Relaxed surfaces of MgS (P63mc)

Miller indices refer to the conventional cell with roughly a = 4.0 Å, c = 6.4 Å. A slab's termination, or an adsorbate's site, needn't be the most stable one. Unless it was free, the lattice is the bulk crystal's, which may come from another functional.

A (10-10) slab (10 Mg and 10 S atoms), relaxed in r2SCAN+rVV10:
20
Lattice="3.9842 0 0 0 6.3491 0 0 0 29.2718" pbc="T T F"
S 1.992 2.501 6.853
Mg 1.992 0.259 7.433
Mg 0 3.108 8.054
S 0 5.575 8.249
S 0 2.4 10.454
Mg 0 6.318 10.596
Mg 1.992 3.111 11.659
S 1.992 5.558 11.753
S 1.992 2.383 13.999
Mg 1.992 6.293 14.083
Mg 0 3.118 15.189
S 0 5.558 15.273
S 0 2.384 17.519
Mg 0 6.285 17.613
Mg 1.992 3.143 18.676
S 1.992 5.574 18.818
S 1.992 2.4 21.023
Mg 1.992 6.282 21.217
Mg 0 3.434 21.839
S 0 5.675 22.418

A (11-20) slab (14 Mg and 14 S atoms), relaxed in r2SCAN+rVV10:
28
Lattice="6.3491 0 0 0 6.9008 0 0 0 26.2726" pbc="T T F"
S 2.448 1.277 6.924
S 5.623 5.624 6.924
Mg 0.172 0.86 7.359
Mg 3.346 6.041 7.359
Mg 3.113 2.313 8.998
Mg 6.288 4.587 8.998
S 5.568 2.254 9.078
S 2.394 4.647 9.078
Mg 6.304 1.139 11.122
S 2.399 1.188 11.08
S 5.573 5.713 11.08
Mg 3.129 5.762 11.122
Mg 3.118 2.298 13.136
S 5.562 2.278 13.136
S 2.388 4.623 13.136
Mg 6.293 4.603 13.136
Mg 6.304 1.139 15.15
S 2.399 1.188 15.192
S 5.573 5.713 15.192
Mg 3.129 5.762 15.15
S 5.568 2.254 17.194
S 2.394 4.647 17.194
Mg 3.113 2.313 17.275
Mg 6.288 4.587 17.275
Mg 0.172 0.86 18.914
Mg 3.346 6.041 18.914
S 2.448 1.277 19.348
S 5.623 5.624 19.348

A (21-30) slab (16 Mg and 16 S atoms), relaxed in r2SCAN+rVV10:
32
Lattice="6.3491 0 0 0 10.5412 0 0 0 23.8836" pbc="T T F"
S 2.449 8.318 6.934
S 5.616 5.825 7.451
Mg 0.19 7.991 7.474
Mg 3.336 6.313 7.786
S 2.445 1.587 8.24
Mg 0.18 1.366 8.739
Mg 3.074 9.854 8.701
S 5.551 9.722 8.85
Mg 6.275 5.227 9.692
S 2.379 5.264 9.729
Mg 3.093 2.946 10.105
S 5.544 2.957 10.213
S 2.382 9.076 10.98
Mg 6.281 9.016 11.111
S 5.556 6.733 11.505
Mg 3.112 6.794 11.466
Mg 6.287 2.242 12.418
S 2.381 2.303 12.379
Mg 3.107 0.02 12.773
S 5.556 10.501 12.904
S 2.37 6.078 13.671
Mg 6.267 6.089 13.779
Mg 3.1 3.808 14.191
S 5.553 3.771 14.155
S 2.376 9.855 15.034
Mg 3.355 7.67 15.145
Mg 6.249 9.723 15.183
S 5.62 7.448 15.644
Mg 0.162 2.722 16.098
Mg 3.365 1.045 16.41
S 2.441 3.211 16.432
S 5.623 0.717 16.949

A (10-10) slab (14 Mg and 14 S atoms), relaxed in r2SCAN+rVV10 with the first 8 atoms held:
28
Lattice="3.9842 0 0 0 6.3491 0 0 0 36.1726" pbc="T T F"
Mg 0 3.171 15.211
S 0 5.597 15.211
S 0 2.423 17.511
Mg 0 6.345 17.511
Mg 1.992 3.171 18.661
S 1.992 5.597 18.661
S 1.992 2.423 20.962
Mg 1.992 6.345 20.962
S 1.992 2.552 6.847
Mg 1.992 0.309 7.411
Mg 0 3.151 8.05
S 0 5.621 8.218
S 0 2.445 10.449
Mg 0 0.013 10.561
Mg 1.992 3.153 11.659
S 1.992 5.602 11.714
S 1.992 2.438 14.005
Mg 1.992 6.348 14.033
Mg 0 3.174 22.14
S 0 5.612 22.168
S 0 2.428 24.458
Mg 0 6.328 24.514
Mg 1.992 3.188 25.611
S 1.992 5.62 25.723
S 1.992 2.447 27.954
Mg 1.992 6.326 28.122
Mg 0 3.483 28.762
S 0 5.727 29.325

A (11-20) slab (20 Mg and 20 S atoms), relaxed in r2SCAN+rVV10 with the first 16 atoms held:
40
Lattice="6.3491 0 0 0 6.9008 0 0 0 32.2488" pbc="T T F"
Mg 3.171 2.3 13.136
S 5.597 2.3 13.136
S 2.423 4.601 13.136
Mg 6.345 4.601 13.136
S 2.423 1.15 15.128
Mg 6.345 1.15 15.128
Mg 3.171 5.751 15.128
S 5.597 5.751 15.128
Mg 3.171 2.3 17.12
S 5.597 2.3 17.12
S 2.423 4.601 17.12
Mg 6.345 4.601 17.12
S 2.423 1.15 19.113
Mg 6.345 1.15 19.113
Mg 3.171 5.751 19.113
S 5.597 5.751 19.113
S 2.492 1.272 6.927
S 5.667 5.628 6.927
Mg 0.215 0.865 7.366
Mg 3.389 6.036 7.366
Mg 3.153 2.308 9.001
Mg 6.327 4.593 9.001
S 5.608 2.259 9.084
S 2.434 4.642 9.084
Mg 6.346 1.145 11.127
S 2.443 1.183 11.084
S 5.617 5.718 11.084
Mg 3.172 5.756 11.127
Mg 3.172 2.306 21.122
Mg 6.346 4.595 21.122
S 5.617 2.268 21.165
S 2.443 4.633 21.165
Mg 6.327 1.142 23.247
S 2.434 1.192 23.164
S 5.608 5.709 23.164
Mg 3.153 5.758 23.247
Mg 3.389 2.586 24.882
Mg 0.215 4.315 24.882
S 5.667 2.178 25.322
S 2.492 4.723 25.322
